Relaxed structures from a DFT study of interstitial N in InGaZnO4 (P2/m); Ga and Zn ordered in rows

They can include metastable forms, forms that only their symmetry keeps from distorting, and reference structures, such as a clean host or a free molecule. Many lattices were held, and may come from another functional. Learned potentials proposed many of the starting structures, and made any amorphous part.

A supercell with the defect (24 Ga, 24 In, 1 N, 96 O and 24 Zn atoms, charge +2, net moment 1 μB), relaxed in HSE06:
169
Lattice="-6.6269 -7.6318 8.5523 -6.6422 7.5823 -8.6074 -3.3892 -9.5682 -8.6349" pbc="T T T"
O -10.049 -2.049 -15.052
Ga -8.382 -2.936 -14.736
N -9.119 0.43 -13.064
O -13.329 -5.826 -12.866
O -6.709 -5.773 -12.804
O -8.413 -2.902 -12.799
O -10.03 -5.805 -12.691
O -11.654 -2.938 -12.642
O -8.232 2.858 -12.586
In -11.697 -4.874 -11.675
In -8.362 -4.842 -11.714
In -6.684 -1.95 -11.662
In -10.024 -2.078 -11.54
In -8.134 1.009 -11.181
O -11.744 -6.775 -10.652
O -6.731 -3.874 -10.688
O -8.392 -1.058 -10.687
O -8.359 -6.725 -10.569
O -10.022 -3.96 -10.53
Zn -5.141 -6.673 -8.771
O -8.217 0.964 -8.753
Zn -11.709 -6.741 -8.667
Zn -6.7 -3.852 -8.704
Zn -8.328 -1.013 -8.656
Ga -13.38 -9.588 -8.611
Ga -8.388 -6.739 -8.625
Ga -10.012 -3.901 -8.582
Ga -11.661 -1.04 -8.6
Ga -5.012 -1.011 -8.577
O -6.79 -7.73 -8.465
O -10.046 -2.011 -8.468
Ga -6.614 1.889 -8.544
O -8.395 -4.862 -8.404
O -6.7 3.77 -8.353
O -13.51 -7.677 -8.285
O -9.994 -7.652 -8.326
O -11.627 -4.81 -8.282
O -4.989 -4.773 -8.308
O -6.623 -1.928 -8.289
O -6.744 -9.601 -6.451
Ga -3.66 -7.819 -6.516
O -8.411 -6.747 -6.467
O -5.101 -6.689 -6.459
O -10.023 -3.868 -6.476
O -11.665 -1.048 -6.493
O -6.764 1.806 -6.496
O -13.405 -9.625 -6.448
O -9.963 -9.556 -6.378
O -3.416 -3.906 -6.41
O -13.253 -3.842 -6.351
O -5.048 -1.02 -6.431
O -8.264 -0.903 -6.418
O -9.851 1.85 -6.411
O -8.355 4.684 -6.448
O -11.61 -6.702 -6.346
O -6.619 -3.809 -6.33
O -4.933 4.761 -6.284
Ga -8.345 -10.526 -6.183
Ga -9.99 -7.679 -6.155
Ga -11.622 -4.802 -6.158
Zn -11.672 -10.548 -6.079
Zn -8.327 -4.809 -6.075
Ga -5.035 -4.804 -6.139
Zn -9.961 -1.943 -6.053
Ga -6.651 -1.927 -6.149
Zn -3.345 -1.937 -6.062
Zn -4.993 0.922 -6.06
Zn -5.103 -10.577 -6.015
Zn -13.229 -7.751 -5.966
Zn -6.767 -7.689 -6.024
Ga -8.294 0.91 -5.98
Zn -6.653 3.772 -6.046
O -15.374 -6.986 -5.803
O -3.631 -7.805 -4.424
O -10.018 -13.368 -4.156
O -8.35 -10.504 -4.229
O -9.958 -7.687 -4.218
O -5.013 -4.851 -4.205
O -11.583 -4.783 -4.237
O -13.264 -1.92 -4.238
O -6.687 -1.916 -4.209
O -11.631 -10.519 -4.095
O -8.291 -4.788 -4.093
O -9.91 -1.894 -4.079
O -3.312 -1.928 -4.081
O -11.577 0.923 -4.135
O -8.29 0.907 -4.124
O -5.001 0.951 -4.078
O -13.204 -7.643 -4.016
O -6.643 -7.647 -4.049
In -8.356 -12.414 -3.218
In -11.672 -12.441 -3.12
In -9.995 -9.584 -3.064
In -6.693 -9.579 -3.061
In -11.556 -6.704 -3.105
In -8.325 -6.708 -3.079
In -13.226 -3.799 -3.122
In -9.947 -3.834 -3.087
In -6.661 -3.827 -3.108
In -3.327 -3.837 -3.082
In -11.603 -0.97 -3.106
In -4.994 -0.979 -3.102
In -1.679 -0.973 -3.062
In -9.952 1.864 -3.11
In -3.336 1.882 -3.084
In -8.301 -0.989 -2.985
In -6.628 1.88 -2.987
In -5.095 -6.664 -2.949
O -11.687 -14.377 -2.161
O -8.368 -14.328 -2.105
O -6.747 -11.527 -2.077
O -8.349 -8.632 -2.071
O -9.956 -5.751 -2.082
O -3.408 -5.758 -2.085
O -11.607 -2.861 -2.095
O -5.015 -2.905 -2.102
O -9.962 -11.523 -1.966
O -11.623 -8.63 -1.95
O -5.003 -8.598 -1.954
O -6.643 -0.05 -2.039
O -3.339 -0.021 -1.974
O -6.703 -5.71 -1.922
O -13.056 -5.632 -1.943
O -8.297 -2.889 -1.937
O -1.659 -2.863 -1.929
O -9.975 0.023 -1.915
Ga -8.358 -14.33 -0.286
Zn -13.281 -0.147 -0.192
Zn -6.693 -11.496 -0.091
Zn -8.325 -8.624 -0.089
Zn -9.965 -5.753 -0.102
Zn -3.343 -5.734 -0.059
Zn -11.613 -2.901 -0.114
Zn -4.996 -2.879 -0.122
Zn -6.643 -0.028 -0.052
Ga -10.002 -11.519 -0.031
Ga -6.683 -5.739 0.017
Ga -8.329 -2.884 0.006
Ga -1.687 -2.873 0.001
Ga -3.352 -0.03 -0.037
O -9.92 -15.237 0.207
O -10.03 -9.643 0.19
O -11.657 -6.757 0.212
O -5.065 -6.727 0.17
O -6.707 -3.853 0.216
O -8.383 -0.99 0.194
O -1.75 -0.991 0.167
O -8.406 -12.576 0.316
O -6.616 -9.558 0.276
O -8.271 -6.683 0.304
O -9.923 -3.819 0.292
O -3.295 -3.797 0.307
O -11.568 -0.965 0.302
O -4.933 -0.957 0.317
O -6.684 -5.77 2.145
O -8.353 -2.896 2.138
O -8.249 -8.583 2.226
O -9.906 -5.709 2.252
O -4.908 -2.84 2.296
Ga -6.633 -9.533 2.434
Ga -8.299 -6.696 2.416
Ga -9.943 -3.833 2.442
Ga -3.303 -3.823 2.429
Zn -4.974 -6.691 2.493
Zn -6.639 -3.816 2.491
Zn -8.329 -12.301 2.625
O -8.315 -6.709 4.355
In -6.66 -5.738 5.399
O -6.652 -7.615 6.473
